Relaxed structures: In0.5625Ga0.4375As/In0.625Al0.1875Ga0.1875As on InP(001)

Each layer is strained to the substrate's lattice, and an alloy is one quasirandom cell.

A superlattice of the two layers (Al5As48Ga15In28), relaxed in r2SCAN:
96
Lattice="8.3226 0 0 0 8.3226 0 0 0 35.5948" pbc="T T T"
In 8.292 4.194 0.735
Ga 4.201 4.199 0.8
In 4.195 8.287 0.848
In 8.282 8.28 0.794
As 2.162 4.265 2.178
As 6.17 4.162 2.287
As 2.063 8.214 2.349
As 6.253 0.006 2.459
In 2.088 2.134 3.723
Ga 6.233 2.14 3.741
Ga 2.091 6.18 3.71
Ga 6.234 6.189 3.721
As 0 6.135 5.072
As 4.162 6.149 5.085
As 4.265 2.178 5.196
As 8.218 2.185 5.183
Ga 4.195 4.201 6.588
Ga 8.288 4.199 6.588
In 4.195 8.288 6.605
In 8.281 8.286 6.609
As 2.081 4.168 7.9
As 6.242 4.266 8.016
As 2.087 0.008 8.113
As 6.227 8.218 8.229
In 6.227 2.143 9.592
In 2.101 2.155 9.586
In 2.099 6.181 9.581
Ga 6.23 6.179 9.583
As 8.219 6.21 11.012
As 0.004 2.094 11.132
As 4.271 6.122 11.078
As 4.163 2.203 11.199
Ga 4.205 4.201 12.628
In 4.196 8.288 12.58
In 8.279 8.276 12.625
In 8.29 4.193 12.662
As 2.198 4.267 14.058
As 2.1 8.214 14.124
As 6.212 0.002 14.236
As 6.131 4.164 14.171
Ga 2.142 6.221 15.543
In 2.138 2.097 15.553
Ga 6.179 2.1 15.571
Ga 6.187 6.227 15.561
As 0.006 6.218 16.815
As 8.217 2.098 16.921
As 4.162 6.25 17.013
As 4.265 2.078 17.118
Ga 4.196 4.195 18.43
Al 4.192 8.295 18.441
In 8.282 8.284 18.42
In 8.286 4.195 18.464
As 2.183 0.011 19.829
As 2.196 4.152 19.845
As 6.126 8.204 19.944
As 6.121 4.274 19.959
In 2.172 2.079 21.439
In 6.172 2.077 21.403
In 2.156 6.245 21.403
Al 6.166 6.242 21.428
As 8.228 6.242 22.757
As 8.315 2.079 22.879
As 4.255 6.25 22.997
As 4.196 2.078 23.118
Ga 4.196 4.2 24.416
In 8.286 4.2 24.393
Al 4.19 8.29 24.418
In 8.281 8.282 24.398
As 2.182 4.173 25.808
As 2.181 8.312 25.804
As 6.136 4.257 25.921
As 6.126 8.222 25.919
In 2.165 2.079 27.387
In 6.174 2.077 27.387
In 2.147 6.244 27.388
Ga 6.164 6.242 27.386
As 8.218 6.248 28.732
As 0 2.071 28.845
As 4.255 6.249 28.966
As 4.182 2.079 29.081
In 8.283 4.197 30.343
Ga 4.199 4.198 30.379
Al 4.194 8.294 30.39
In 8.279 8.284 30.377
As 2.171 4.183 31.756
As 2.185 8.302 31.782
As 6.149 4.252 31.878
As 6.123 8.227 31.905
In 2.147 2.093 33.334
Al 6.189 6.228 33.344
In 6.19 2.09 33.371
In 2.139 6.231 33.37
As 8.211 6.254 34.724
As 0.017 2.059 34.84
As 4.282 6.156 34.898
As 4.157 2.169 35.013
